Relaxed crystal structures

Ba2CeCu4O8 (Cmmm), relaxed in r2SCAN:
{"group": "Cmmm", "cell": {"a": 3.915, "b": 26.934, "c": 3.875}, "sites": [["Ba", "4i", 0, 0.1402, 0], ["Ce", "2a", 0, 0, 0], ["Cu", "4j", 0, 0.2873, 0.5], ["Cu", "4j", 0, 0.4367, 0.5], ["O", "4i", 0, 0.4478, 0], ["O", "4j", 0, 0.052, 0.5], ["O", "4j", 0, 0.2177, 0.5], ["O", "4j", 0, 0.3561, 0.5]]}

Sr2La4Cu4O13 (Cmmm), relaxed in r2SCAN:
{"group": "Cmmm", "cell": {"a": 5.45, "b": 20.183, "c": 5.435}, "sites": [["Sr", "2b", 0.5, 0, 0], ["Sr", "2d", 0, 0, 0.5], ["La", "4i", 0, 0.6781, 0], ["La", "4j", 0, 0.1777, 0.5], ["Cu", "4i", 0, 0.0932, 0], ["Cu", "4j", 0, 0.5952, 0.5], ["O", "2a", 0, 0, 0], ["O", "4i", 0, 0.2, 0], ["O", "4j", 0, 0.7088, 0.5], ["O", "16r", 0.2582, 0.0951, 0.2548]]}

Ba2NdCu3O6 (P4/mmm), relaxed in r2SCAN:
{"group": "P4/mmm", "cell": {"a": 3.888, "c": 11.934}, "sites": [["Nd", "1d", 0.5, 0.5, 0.5], ["Ba", "2h", 0.5, 0.5, 0.1909], ["Cu", "1a", 0, 0, 0], ["Cu", "2g", 0, 0, 0.3558], ["O", "2g", 0, 0, 0.1505], ["O", "4i", 0, 0.5, 0.3713]]}

Ba2TmCu3O6 (P4/mmm), relaxed in r2SCAN:
{"group": "P4/mmm", "cell": {"a": 3.82, "c": 11.93}, "sites": [["Tm", "1d", 0.5, 0.5, 0.5], ["Ba", "2h", 0.5, 0.5, 0.1955], ["Cu", "1a", 0, 0, 0], ["Cu", "2g", 0, 0, 0.3695], ["O", "2g", 0, 0, 0.1506], ["O", "4i", 0, 0.5, 0.3833]]}

Ba2YCu3O6 (P4/mmm), relaxed in r2SCAN:
{"group": "P4/mmm", "cell": {"a": 3.872, "c": 23.461}, "sites": [["Ba", "1c", 0.5, 0.5, 0], ["Ba", "2h", 0.5, 0.5, 0.1904], ["Ba", "1d", 0.5, 0.5, 0.5], ["Y", "2h", 0.5, 0.5, 0.343], ["Cu", "2g", 0, 0, 0.0796], ["Cu", "2g", 0, 0, 0.2753], ["Cu", "2g", 0, 0, 0.413], ["O", "1a", 0, 0, 0], ["O", "2g", 0, 0, 0.1535], ["O", "4i", 0, 0.5, 0.2759], ["O", "4i", 0, 0.5, 0.3982], ["O", "1b", 0, 0, 0.5]]}

Ba2YCu3O6 (P4/mmm), relaxed in r2SCAN:
{"group": "P4/mmm", "cell": {"a": 3.962, "c": 10.711}, "sites": [["Y", "1d", 0.5, 0.5, 0.5], ["Ba", "2h", 0.5, 0.5, 0.1714], ["Cu", "1a", 0, 0, 0], ["Cu", "2g", 0, 0, 0.3654], ["O", "2f", 0, 0.5, 0], ["O", "4i", 0, 0.5, 0.3668]]}
